Relaxed structures from a DFT study of the reaction Si-O + HBr → Si-Br + H-O of one molecule with one Si-O bond in organosilicate glass (SiCOH) with two methyl groups to three Si (modelled as Si27C18O45H54)

They can include metastable forms, forms that only their symmetry keeps from distorting, and reference structures, such as a clean host or a free molecule. Many lattices were held, and may come from another functional. Learned potentials proposed many of the starting structures, and made any amorphous part.

A cell of the film after the reaction (1 Br, 18 C, 55 H, 45 O and 27 Si atoms), relaxed in r2SCAN+rVV10:
146
Lattice="12.1381 -0.1756 0.0355 -0.1779 12.2876 0.3125 0.0369 0.3095 12.2571" pbc="T T T"
O 0.015 0.848 0.109
O 1.186 7.275 0.204
H 10.896 5.134 0.376
Si 0.432 11.646 0.371
H 4.073 9.576 0.541
C 4.508 10.582 0.498
H 9.332 3.099 0.613
C 9.895 2.189 0.836
O 1.97 11.72 0.788
H 5.526 10.535 0.892
H 9.181 1.374 0.998
O 7.176 4.493 1.024
O 4.167 0.993 1.107
Si 10.742 9.239 1.18
Si 5.583 1.745 1.258
H -0.055 4.449 1.317
C 11.441 5.156 1.323
O 4.607 6.645 1.264
O 11.722 10.527 1.424
Si 3.44 11.739 1.446
Si 0.284 6.865 1.501
H 8.621 10.414 1.512
H 8.411 8.662 1.614
O 6.709 0.659 1.725
H 10.426 2.353 1.779
O 11.424 7.934 1.847
C 9.073 9.491 1.888
H 10.707 5.075 2.132
O 5.547 2.944 2.36
Si 6.665 4.138 2.55
O 1.257 6.65 2.785
Si 5.028 6.705 2.815
H 9.088 9.554 2.978
O 3.34 11.347 3.019
O 5.885 8.061 3.072
H 8.593 2.765 3.211
O 5.936 5.431 3.205
O 6.483 10.613 3.225
O 2.346 8.96 3.412
Si 6.809 12.187 3.445
O 8.564 0.045 3.477
C 8.07 3.636 3.616
H 8.79 4.458 3.7
O 3.709 6.707 3.752
Si 2.241 7.392 3.818
H 1.61 2.311 3.963
H 11.318 11.549 3.972
H 12.101 1.492 4.059
Si 5.975 9.329 4.063
Si 3.102 10.204 4.128
O 6.067 0.507 4.297
H 0.266 3.369 4.42
H 11.093 5.881 4.359
C 0.663 2.351 4.512
H 4.075 2.901 4.598
H 7.741 3.38 4.627
H 10.861 7.611 4.602
H 10.581 10.086 4.605
O 4.528 9.66 4.698
C 10.778 11.139 4.832
C 10.991 6.658 5.124
Si 9.216 12.051 5.167
H 5.566 3.555 5.285
O 1.673 7.279 5.322
O 7.027 8.989 5.251
C 4.768 2.825 5.441
O 2.249 10.765 5.363
O 9.639 1.194 5.563
Si 5.412 1.123 5.666
H 10.083 6.448 5.696
H 11.45 11.169 5.697
O 4.208 0.12 6.086
O 8.233 11.172 6.15
Si 0.356 6.804 6.154
Si 0.918 1.927 6.291
H 4.227 3.106 6.347
H 9.85 4.152 6.36
O 1.598 0.478 6.48
O 0.602 5.273 6.636
Si 7.695 9.698 6.552
H 3.738 5.521 6.712
H 9.901 8.633 6.68
Si 2.612 11.677 6.678
O 6.549 1.226 6.83
H 7.116 0.474 7.044
Si 10.04 1.81 7.021
O 1.906 3.02 6.986
H 8.347 3.573 7.123
O 11.656 1.745 7.157
C 9.44 3.538 7.168
C 8.999 8.656 7.297
H 8.635 7.632 7.428
O 0.215 7.767 7.458
Si 1.68 4.507 7.592
C 3.278 5.417 7.7
H 3.174 9.71 8.041
O 9.366 0.845 8.145
H 9.769 3.972 8.119
H 3.123 6.422 8.108
Br 6.094 9.994 8.063
C 2.632 10.647 8.193
H 9.271 9.066 8.273
H 3.988 4.898 8.355
H 1.606 10.402 8.477
O 0.952 4.376 9.037
H 3.092 11.18 9.032
H 9.828 6.725 9.078
Si -0.036 7.855 9.06
O 11.758 9.243 9.413
H 7.222 4.037 9.544
H 11.024 5.533 9.617
Si 9.492 0.319 9.674
C 10.734 6.587 9.673
O 1.348 7.461 9.822
O 10.08 11.164 9.956
H 2.209 1.735 10.108
H 3.479 2.966 10.235
H 8.134 5.341 10.321
H 6.479 7.784 10.3
H 7.085 11.624 10.261
H 7.253 1.06 10.359
O 10.393 1.389 10.496
C 7.731 4.334 10.468
H 8.572 3.65 10.616
Si 1.261 3.944 10.569
Si 11.24 10.229 10.571
C 2.531 2.623 10.664
H 10.485 6.827 10.713
C 7.653 12.422 10.749
O 0.31 11.327 11.128
Si 1.963 6.883 11.199
O 3.541 7.225 11.18
O 11.979 3.33 11.263
O 1.757 5.288 11.347
C 6.315 7.879 11.378
O 5.257 5.245 11.572
H 6.13 8.935 11.594
H 2.727 2.329 11.698
H 4.59 11.188 11.701
Si 11.132 2.048 11.779
O 10.652 9.348 11.811
H 7.736 12.176 11.814
Si 6.546 4.285 11.865
Si 4.921 6.809 11.921
H 7.24 7.588 11.889
O 6.042 2.74 12.103

A cell of the film after the gas was taken out (18 C, 54 H, 45 O and 27 Si atoms), relaxed in r2SCAN+rVV10:
144
Lattice="12.1381 -0.1756 0.0355 -0.1779 12.2876 0.3125 0.0369 0.3095 12.2571" pbc="T T T"
O 12.058 0.669 0.168
O 1.199 7.216 0.195
H 10.861 5.148 0.348
C 4.423 10.558 0.443
Si 0.379 11.659 0.386
H 3.963 9.562 0.477
H 9.322 3.183 0.595
C 9.852 2.255 0.816
H 5.442 10.48 0.833
O 1.915 11.773 0.798
H 9.11 1.462 0.967
O 4.169 0.967 1.086
O 7.182 4.446 1.086
Si 10.753 9.188 1.183
Si 5.584 1.704 1.276
H 12.056 4.237 1.271
C 11.425 5.128 1.285
O 4.649 6.642 1.286
O 11.701 10.499 1.419
Si 3.4 11.732 1.419
Si 0.293 6.814 1.489
H 8.588 10.28 1.511
O 6.699 0.61 1.734
H 8.459 8.524 1.668
H 10.378 2.397 1.766
O 11.466 7.901 1.854
C 9.086 9.39 1.905
H 10.707 5.024 2.107
O 5.536 2.881 2.396
Si 6.65 4.074 2.603
O 1.267 6.568 2.765
Si 5.049 6.661 2.845
H 9.117 9.481 2.995
O 3.322 11.32 2.986
O 5.956 7.971 3.148
O 5.901 5.356 3.246
O 6.501 10.535 3.163
H 8.552 2.689 3.333
O 2.329 8.914 3.329
H 11.811 -0.054 3.351
Si 6.901 12.089 3.396
H 0.003 2.42 3.516
H 1.463 3.418 3.61
O 8.497 12.218 3.619
C 8.029 3.576 3.7
O 3.711 6.685 3.75
H 8.756 4.39 3.793
Si 2.238 7.355 3.778
H 11.214 10.547 3.939
Si 5.991 9.291 4.071
Si 3.081 10.15 4.063
C 0.578 3.088 4.166
O 6.276 0.38 4.363
H -0.032 3.973 4.375
H 10.927 6.209 4.383
C 11.19 11.543 4.387
O 4.508 9.619 4.623
H 7.655 3.346 4.703
H 10.808 7.908 4.852
Si 9.497 12.005 4.899
C 10.936 6.892 5.239
O 1.673 7.282 5.279
O 6.973 9.091 5.335
O 2.227 10.688 5.313
H 11.838 11.516 5.267
O 1.972 0.942 5.38
O 9.636 1.119 5.419
Si 1.077 2.241 5.725
O 8.909 10.803 5.828
Si 5.861 0.211 5.939
H 10.068 6.659 5.866
H 10.144 4.102 6.196
Si 0.36 6.924 6.167
Si 2.514 11.929 6.34
H 5.746 2.61 6.382
O 4.111 12.188 6.369
Si 7.607 10.083 6.479
O 11.923 1.596 6.643
O 1.989 3.212 6.664
O 0.549 5.405 6.713
Si 10.309 1.723 6.777
H 3.749 5.646 6.763
C 6.233 1.754 6.863
H 7.309 1.939 6.911
O 6.509 11.227 6.862
C 9.818 3.478 7.033
H 8.738 3.602 7.153
O 0.339 7.936 7.437
Si 1.694 4.56 7.517
H 8.884 8.386 7.626
C 3.266 5.494 7.734
H 5.85 1.682 7.886
H 10.309 3.859 7.936
C 8.081 9.066 7.925
O 9.798 0.795 8.004
H 0.791 11.323 7.961
C 1.862 11.546 8.008
H 3.099 6.476 8.187
H 7.232 8.465 8.265
H 3.961 4.94 8.376
H 2.361 10.678 8.449
H 1.995 12.398 8.683
H 8.447 9.67 8.759
O 0.999 4.163 8.931
H 9.897 6.766 8.898
Si 0.014 7.938 9.023
H 11.093 5.567 9.425
O 11.757 9.297 9.41
Si 9.545 0.339 9.532
C 10.784 6.613 9.521
H 7.04 11.902 9.52
H 7.232 4.147 9.577
O 1.376 7.531 9.818
C 7.751 0.249 9.924
H 7.288 1.241 9.912
O 10.017 11.146 10.04
H 2.242 1.651 10.285
H 3.488 2.914 10.332
H 6.479 7.709 10.291
H 8.21 5.339 10.442
O 10.288 1.388 10.517
Si 1.249 3.879 10.508
C 7.76 4.344 10.518
H 8.566 3.61 10.607
H 10.489 6.794 10.561
Si 11.219 10.231 10.595
C 2.532 2.594 10.761
O 0.274 11.356 11.138
O 11.952 3.292 11.19
O 1.704 5.274 11.211
Si 1.962 6.864 11.166
O 3.548 7.164 11.195
H 7.424 12.122 11.241
C 6.305 7.855 11.362
H 6.093 8.914 11.529
O 5.277 5.211 11.617
H 4.506 11.174 11.649
Si 11.072 2.057 11.766
H 2.699 2.398 11.822
O 10.677 9.295 11.814
Si 6.569 4.256 11.914
Si 4.932 6.777 11.943
H 7.236 7.611 11.887
O 6.069 2.709 12.131

A cell of the film with the gas or its products, at a minimum along the reaction's path (1 Br, 18 C, 55 H, 45 O and 27 Si atoms), relaxed in r2SCAN+rVV10:
146
Lattice="12.1381 -0.1756 0.0355 -0.1779 12.2876 0.3125 0.0369 0.3095 12.2571" pbc="T T T"
H 1.929 2.751 0.363
C 4.277 10.526 0.406
O 1.092 7.257 0.54
H 3.788 9.55 0.503
O 1.856 11.916 0.458
H 10.702 5.098 0.567
H 9.16 3.145 0.733
H 5.291 10.441 0.806
O 4.147 0.999 0.868
C 9.76 2.252 0.922
O 4.841 7.045 0.925
Si 10.623 9.313 0.893
O 7.15 4.496 0.973
H 8.68 10.812 0.961
Si 5.534 1.78 1.084
H 8.195 9.117 1.133
H 9.08 1.441 1.201
O 11.757 10.466 1.161
Si 3.268 11.816 1.242
C 8.954 9.853 1.417
C 11.24 5.161 1.516
O 6.675 0.722 1.567
H 11.947 4.326 1.555
Si -0.03 6.936 1.685
O 11.028 7.974 1.705
H 10.4 2.458 1.784
O 5.423 2.958 2.204
H 10.518 5.029 2.328
Si 6.467 4.206 2.444
Si 4.889 6.871 2.527
H 8.901 9.977 2.501
O 3.003 11.516 2.818
O 5.605 5.488 2.918
O 6.367 10.649 2.994
O 0.746 6.895 3.116
O 3.393 6.857 3.123
O 5.746 8.105 3.122
Si 6.75 12.203 3.258
O 8.481 0.062 3.358
O 2.065 9.134 3.351
H 8.288 2.918 3.515
H 11.266 12.033 3.46
H 0.516 1.664 3.667
C 7.76 3.859 3.693
H 8.495 4.672 3.685
Si 2.078 7.561 3.732
H 2.233 2.026 3.892
H 1.051 3.338 3.908
Si 5.796 9.472 3.96
Si 2.856 10.401 3.97
O 5.977 0.493 4.118
H 10.827 10.444 4.077
C 1.22 2.299 4.211
C 10.92 11.501 4.352
O 4.317 9.892 4.468
H 7.32 3.825 4.693
Si 9.307 12.133 4.947
H 11.697 11.563 5.12
H 0.088 5.084 5.15
O 6.779 9.33 5.23
O 2.062 10.973 5.246
O 2.08 7.382 5.335
O 9.576 1.282 5.4
H 11.164 6.244 5.648
Si 5.612 0.464 5.71
O 4.012 0.373 5.867
Si 1.067 2.112 6.039
C 11.954 5.576 6.008
O 8.644 11.049 5.963
H 5.665 2.867 6.104
H 7.27 2.129 6.24
H 9.403 4.3 6.193
Si 7.285 10.304 6.446
O 1.487 0.618 6.534
C 6.215 2.003 6.488
Br 5.421 6.53 6.483
O 11.708 2.208 6.626
Si 1.261 6.716 6.563
Si 2.491 11.829 6.573
O 2.057 3.203 6.725
O 6.133 11.438 6.7
Si 10.111 1.998 6.768
H 11.549 4.965 6.817
H 4.062 6.203 6.861
C 9.319 3.636 7.057
H 8.262 3.547 7.315
O 2.324 5.747 7.366
H 6.111 1.978 7.576
O 0.8 7.913 7.557
H 8.185 8.418 7.672
H 3.407 9.91 7.79
H 4.776 3.991 7.94
H 9.818 4.116 7.907
C 7.592 9.299 7.938
O 9.774 1.025 8.017
Si 2.343 4.206 7.956
C 2.774 10.768 8.042
H 10.039 6.91 8.386
H 6.645 8.949 8.351
H 1.83 10.396 8.444
C 3.992 3.885 8.693
H 8.133 9.853 8.708
H 3.271 11.344 8.831
O 1.14 4.059 9.044
Si 0.035 8.127 8.972
H 6.834 12.054 9.038
H 4.043 2.868 9.099
O 11.631 9.49 9.058
H 11.097 5.732 9.185
C 10.766 6.774 9.195
Si 9.311 0.387 9.426
H 7.22 4.265 9.457
H 4.21 4.581 9.507
H 5.608 7.457 9.499
C 7.485 0.24 9.59
H 7.035 1.229 9.736
O 9.813 11.198 9.851
H 10.255 6.954 10.147
O 1.122 8.002 10.178
H 8.137 5.504 10.316
Si 11.101 10.351 10.314
C 7.737 4.488 10.397
H 5.149 8.899 10.422
H 8.579 3.795 10.492
C 5.615 7.911 10.496
O 9.848 1.291 10.657
Si 0.882 4.047 10.655
H 6.659 8.054 10.796
H 7.071 11.935 10.794
O 0.124 11.518 10.855
O 11.552 3.239 10.965
O 0.782 5.592 11.141
H 2.424 2.191 11.164
O 3.142 6.769 11.281
Si 1.556 6.986 11.351
H 3.154 3.763 11.514
O 5.246 5.29 11.535
O 10.674 9.341 11.527
C 2.223 3.188 11.563
H 4.379 11.067 11.593
Si 10.796 2.026 11.741
Si 4.711 6.824 11.661
Si 6.551 4.348 11.786
O 6.039 2.796 11.95
O 11.932 1.001 12.296
Si 0.339 12.038 12.389

A cell of the film with the gas or its products, at a minimum along the reaction's path (1 Br, 18 C, 55 H, 45 O and 27 Si atoms), relaxed in r2SCAN+rVV10:
146
Lattice="12.1381 -0.1756 0.0355 -0.1779 12.2876 0.3125 0.0369 0.3095 12.2571" pbc="T T T"
H 9.153 3.306 0.472
C 9.642 2.343 0.635
H 8.866 1.574 0.704
H 2.967 3.905 0.699
C 1.885 3.735 0.756
O 7.096 4.657 0.821
Si 10.814 9.48 0.832
H 5.271 10.549 0.763
O 4.126 1.151 0.893
Si 5.537 1.898 1.034
O 4.578 7.003 0.969
O 11.977 10.614 1.019
H 8.393 9.341 1.078
Si 3.26 11.971 1.054
H 1.746 2.733 1.178
C 11.026 5.428 1.153
H 8.939 11.019 1.2
O 6.672 0.799 1.432
H 11.424 4.455 1.444
Si 0.068 6.995 1.351
H 1.475 4.462 1.459
C 9.179 9.988 1.482
H 10.142 2.386 1.608
O 11.303 8.15 1.6
H 10.14 5.627 1.766
O 5.512 3.061 2.169
Si 6.555 4.321 2.34
Si 4.906 6.917 2.54
O 2.827 11.492 2.541
H 9.126 9.923 2.571
O 0.973 6.742 2.679
Si 7.007 0.004 2.803
O 5.713 5.577 2.909
O 5.833 8.184 2.94
O 6.506 10.717 2.881
O 8.57 0.21 3.138
H 11.615 0.153 3.062
O 2.017 9.087 3.226
H 8.399 2.983 3.299
H 8.712 4.724 3.411
O 3.533 6.924 3.38
C 7.936 3.955 3.488
Si 2.048 7.51 3.61
Si 2.811 10.406 3.725
H 11.091 10.736 3.655
Si 5.832 9.55 3.787
O 6.069 0.545 4.002
O 4.317 9.974 4.144
C 11.07 11.726 4.118
H 1.076 1.763 4.249
H 10.976 5.893 4.438
H 7.569 3.962 4.518
H 10.802 7.637 4.693
Si 9.391 12.162 4.708
H 2.465 2.581 4.974
H 0.876 3.359 5.015
O 2.128 11.029 5.041
H 11.778 11.7 4.952
C 1.39 2.394 5.086
C 10.965 6.679 5.2
O 1.67 7.293 5.157
O 6.657 9.371 5.161
O 9.565 1.216 5.316
O 8.757 10.915 5.544
Si 5.755 0.529 5.61
O 4.17 0.276 5.82
H 10.112 6.497 5.862
H 7.278 2.358 6.025
H 5.601 2.944 5.996
H 10.506 4.036 6.082
Si 0.41 6.891 6.109
C 6.255 2.136 6.338
Si 7.407 10.342 6.251
Si 2.747 11.556 6.463
O 6.409 11.585 6.598
Si 1.041 1.596 6.708
Si 10.077 1.726 6.777
H 8.906 3.884 6.839
O 0.649 5.415 6.76
C 9.948 3.553 6.888
O 11.596 1.2 6.999
H 4.061 9.58 7.011
H 1.501 5.18 7.158
O 1.579 12.431 7.164
O 0.346 8.039 7.262
H 6.236 2.12 7.431
H 8.347 8.464 7.476
C 3.29 10.163 7.527
C 7.796 9.37 7.748
H 10.378 3.9 7.833
H 2.459 9.491 7.756
O 9.139 1.016 7.902
O 1.597 2.533 7.92
Br 3.893 4.549 8.21
H 6.871 9.072 8.249
H 4.408 1.012 8.28
H 8.406 9.942 8.454
H 3.711 10.524 8.471
H 9.844 6.879 8.563
Si 11.996 8.057 8.827
Si 2.786 2.744 8.984
O 11.493 9.605 8.958
C 3.905 1.307 9.201
H 7.056 4.35 9.317
H 11.056 5.846 9.343
C 10.663 6.867 9.29
Si 9.246 0.579 9.459
H 3.292 0.468 9.554
H 6.239 7.721 9.84
O 1.147 8.067 9.775
H 6.793 12.01 9.828
O 9.821 11.426 9.861
H 4.653 1.538 9.966
C 7.553 0.404 10.147
H 8.002 5.601 10.137
H 7.034 1.367 10.177
O 10.129 1.706 10.239
C 7.59 4.592 10.243
Si 11.097 10.514 10.221
H 8.427 3.893 10.34
H 10.247 7.131 10.268
O 2.162 3.108 10.418
O 1.342 5.597 10.643
O 0.185 11.649 10.675
Si 1.741 7.132 10.94
C 6.087 8.025 10.88
H 5.834 9.09 10.892
O 3.341 7.319 10.952
O 11.819 3.51 11.184
Si 1.246 4.115 11.3
H 7.04 7.9 11.408
O 5.113 5.412 11.451
O 10.726 9.528 11.471
H 4.634 11.386 11.467
H 7.383 12.291 11.479
Si 10.886 2.237 11.576
Si 4.766 6.998 11.641
Si 6.437 4.483 11.665
O 5.96 2.925 11.882
O 11.882 1.089 12.148
Si 0.417 12.209 12.188
H 10.729 5.662 12.371
O 1.125 7.567 12.371
H 3.834 10.098 12.383
O 1.97 12.51 12.416
C 4.377 11.047 12.477

A cell of the film after the reaction (1 Br, 18 C, 55 H, 45 O and 27 Si atoms), relaxed in r2SCAN+rVV10:
146
Lattice="12.1381 -0.1756 0.0355 -0.1779 12.2876 0.3125 0.0369 0.3095 12.2571" pbc="T T T"
H 9.159 3.331 0.438
C 9.629 2.358 0.602
H 8.841 1.602 0.656
H 2.965 3.924 0.709
C 1.884 3.748 0.762
O 7.07 4.676 0.807
Si 10.805 9.469 0.848
H 5.281 10.593 0.751
O 4.101 1.169 0.887
Si 5.507 1.923 1.028
O 4.51 6.96 0.978
O 11.949 10.624 1.028
H 8.393 9.267 1.127
Si 3.25 11.981 1.052
H 1.749 2.746 1.185
C 11.035 5.432 1.165
H 8.889 10.963 1.184
O 6.648 0.833 1.434
H 11.429 4.456 1.447
Si 0.082 6.996 1.361
H 1.469 4.474 1.463
C 9.163 9.951 1.5
H 10.117 2.388 1.582
O 11.321 8.152 1.62
H 10.152 5.63 1.784
O 5.479 3.089 2.16
Si 6.541 4.335 2.33
Si 4.891 6.922 2.538
O 2.829 11.5 2.542
H 9.123 9.921 2.591
O 0.995 6.741 2.682
Si 6.999 0.029 2.794
O 5.726 5.602 2.917
O 5.813 8.213 2.873
O 6.501 10.744 2.856
O 8.567 0.238 3.111
H 11.639 0.28 3.102
H 8.405 2.985 3.226
O 2.033 9.092 3.224
H 8.682 4.725 3.44
O 3.545 6.934 3.422
C 7.922 3.937 3.465
Si 2.055 7.518 3.624
H 11.124 10.845 3.568
Si 5.837 9.562 3.748
Si 2.822 10.412 3.724
O 6.075 0.553 4.013
O 4.331 9.988 4.142
C 11.082 11.8 4.098
H 1.232 1.746 4.258
H 10.978 5.87 4.436
H 7.546 3.876 4.491
H 10.78 7.613 4.684
Si 9.39 12.191 4.679
H 11.767 11.724 4.948
H 0.889 3.331 4.998
O 2.137 11.03 5.041
C 1.454 2.399 5.109
H 2.519 2.651 5.064
O 6.691 9.35 5.1
C 10.955 6.659 5.195
O 1.654 7.318 5.166
O 9.536 1.23 5.309
O 8.773 10.92 5.493
Si 5.772 0.499 5.622
O 4.188 0.248 5.839
H 10.102 6.468 5.854
H 7.293 2.327 6.059
H 5.611 2.901 6.069
H 10.533 4.037 6.147
Si 0.395 6.893 6.111
Si 7.438 10.312 6.2
C 6.277 2.09 6.382
Si 2.753 11.538 6.47
O 6.423 11.533 6.575
Si 1.052 1.583 6.711
Si 10.079 1.711 6.77
O 0.653 5.42 6.76
O 11.601 1.179 6.947
C 9.955 3.534 6.926
H 8.915 3.873 6.866
H 4.076 9.57 7.034
H 1.505 5.194 7.161
O 1.592 12.42 7.173
O 0.307 8.038 7.265
H 8.535 8.494 7.366
H 6.274 2.048 7.475
C 3.275 10.132 7.528
C 7.866 9.307 7.665
H 2.443 9.445 7.707
O 9.158 0.974 7.893
H 10.366 3.852 7.891
O 1.565 2.506 7.953
H 6.962 8.865 8.095
Br 3.876 4.526 8.183
H 4.39 1.003 8.272
H 8.37 9.898 8.434
H 3.647 10.478 8.498
H 9.827 6.846 8.575
Si 11.966 8.052 8.833
Si 2.775 2.731 8.992
O 11.452 9.597 8.966
C 3.897 1.296 9.2
H 7.047 4.342 9.306
C 10.646 6.851 9.302
H 11.053 5.835 9.363
Si 9.248 0.578 9.461
H 3.288 0.456 9.556
O 1.122 8.072 9.775
H 6.27 7.8 9.908
O 9.787 11.41 9.907
H 6.781 12.048 9.86
H 4.653 1.527 9.957
H 7.047 1.429 10.143
H 7.978 5.61 10.118
C 7.551 0.458 10.152
O 10.152 1.709 10.214
C 7.576 4.598 10.232
Si 11.072 10.499 10.24
H 8.42 3.909 10.339
H 10.226 7.115 10.279
O 2.176 3.113 10.431
O 1.356 5.603 10.641
O 0.162 11.637 10.683
Si 1.737 7.143 10.935
O 3.336 7.351 10.929
C 6.088 8.063 10.954
H 5.838 9.127 11
O 11.827 3.518 11.178
Si 1.254 4.124 11.303
O 5.1 5.432 11.416
H 7.024 7.912 11.505
O 10.719 9.506 11.489
H 4.615 11.399 11.456
H 7.373 12.385 11.499
Si 10.89 2.246 11.559
Si 6.417 4.499 11.65
Si 4.746 7.011 11.644
O 5.931 2.945 11.873
O 11.878 1.097 12.144
Si 0.398 12.208 12.192
H 10.732 5.674 12.384
O 1.128 7.568 12.372
H 3.85 10.108 12.398
O 1.954 12.499 12.418
C 4.378 11.068 12.473

A cell of the film after the gas was taken out (18 C, 54 H, 45 O and 27 Si atoms), relaxed in r2SCAN+rVV10:
144
Lattice="12.1381 -0.1756 0.0355 -0.1779 12.2876 0.3125 0.0369 0.3095 12.2571" pbc="T T T"
O 12.044 0.691 0.149
O 1.06 7.231 0.188
H 10.762 5.096 0.347
Si 0.316 11.663 0.312
C 4.388 10.573 0.509
H 3.964 9.565 0.59
H 9.223 3.113 0.694
O 1.86 11.726 0.699
C 9.822 2.226 0.916
H 5.41 10.55 0.894
O 4.043 1.004 1.044
H 9.139 1.396 1.127
O 7.038 4.5 1.086
Si 10.605 9.252 1.079
Si 5.448 1.759 1.249
O 4.52 6.728 1.25
H 11.976 4.263 1.315
C 11.31 5.129 1.292
O 11.628 10.502 1.34
H 8.505 10.467 1.395
Si 3.305 11.758 1.406
Si 0.118 6.856 1.464
H 8.271 8.72 1.552
O 6.574 0.677 1.715
O 11.235 7.918 1.74
H 10.386 2.43 1.832
C 8.947 9.548 1.791
H 10.582 5.025 2.104
O 5.375 2.937 2.371
Si 6.478 4.138 2.594
O 1.059 6.687 2.776
Si 4.883 6.741 2.818
H 8.981 9.638 2.881
O 3.144 11.413 2.985
O 5.785 8.05 3.147
O 5.716 5.423 3.221
O 6.349 10.614 3.184
O 8.528 -0.005 3.326
H 8.392 2.78 3.334
O 2.146 9.018 3.347
H 11.581 0.177 3.387
Si 6.76 12.17 3.389
H 1.469 1.313 3.631
C 7.85 3.655 3.704
O 3.529 6.776 3.696
H 1.402 3.075 3.844
H 8.56 4.484 3.797
Si 2.061 7.452 3.773
H 11.079 10.741 3.863
Si 5.82 9.367 4.076
Si 2.907 10.252 4.074
H 2.886 2.188 4.211
O 6.129 0.505 4.329
C 1.793 2.141 4.266
H 10.8 6.033 4.37
C 11.034 11.699 4.389
O 4.338 9.71 4.625
H 7.479 3.417 4.705
H 10.718 7.763 4.73
Si 9.331 12.077 4.937
C 10.817 6.769 5.18
H 11.718 11.637 5.241
O 1.525 7.356 5.285
O 6.79 9.152 5.347
O 2.071 10.795 5.335
O 9.395 1.162 5.494
H 9.941 6.599 5.814
O 8.759 10.837 5.83
Si 5.717 0.332 5.901
Si 1.246 1.951 6.015
H 9.773 4.229 6.022
Si 0.233 6.827 6.124
O 11.783 1.948 6.205
H 5.606 2.726 6.333
O 3.955 12.342 6.29
O 0.54 5.287 6.546
Si 7.433 10.156 6.474
O 1.631 0.493 6.631
Si 10.239 1.918 6.67
Si 2.55 11.619 6.671
C 6.08 1.873 6.832
H 3.693 5.571 6.804
O 6.35 11.333 6.815
H 7.154 2.057 6.899
O 1.977 3.09 6.923
C 9.642 3.637 6.931
H 8.59 3.686 7.227
O 0.125 7.755 7.449
Si 1.602 4.542 7.539
H 10.244 4.102 7.719
H 8.562 8.387 7.671
H 5.671 1.811 7.845
C 3.151 5.516 7.755
H 3.425 9.7 7.904
O 10.069 1.049 8.027
C 7.842 9.162 7.954
H 2.944 6.538 8.086
C 2.725 10.515 8.121
H 6.942 8.669 8.333
H 1.762 10.077 8.394
H 3.811 5.05 8.496
H 8.285 9.759 8.755
O 0.795 4.33 8.94
H 9.669 6.85 9.01
H 3.097 11.068 8.99
Si 11.979 7.707 9.069
H 7.077 12.096 9.082
O 11.69 9.287 9.345
Si 9.56 0.428 9.426
C 7.731 0.357 9.587
H 7.303 1.364 9.622
H 7.158 4.18 9.584
H 10.802 5.606 9.57
C 10.558 6.672 9.624
O 1.204 7.461 9.815
O 9.978 11.202 9.851
H 2.035 1.691 10.061
H 3.301 2.93 10.131
H 6.395 7.685 10.264
Si 1.092 3.914 10.484
C 7.659 4.402 10.533
H 8.094 5.403 10.452
Si 11.134 10.276 10.481
O 10.141 1.328 10.638
C 2.363 2.594 10.589
H 8.477 3.685 10.655
H 10.296 6.917 10.66
H 7.293 12.15 10.843
O 0.181 11.393 11.053
O 11.805 3.299 11.173
Si 1.821 6.85 11.172
O 3.4 7.186 11.169
O 1.593 5.254 11.266
C 6.164 7.904 11.311
H 5.925 8.967 11.393
H 2.582 2.327 11.626
O 5.153 5.265 11.601
O 10.528 9.388 11.707
H 4.451 11.143 11.702
Si 10.988 2.049 11.811
Si 6.444 4.313 11.906
Si 4.795 6.831 11.91
H 7.073 7.716 11.895
O 5.941 2.765 12.109
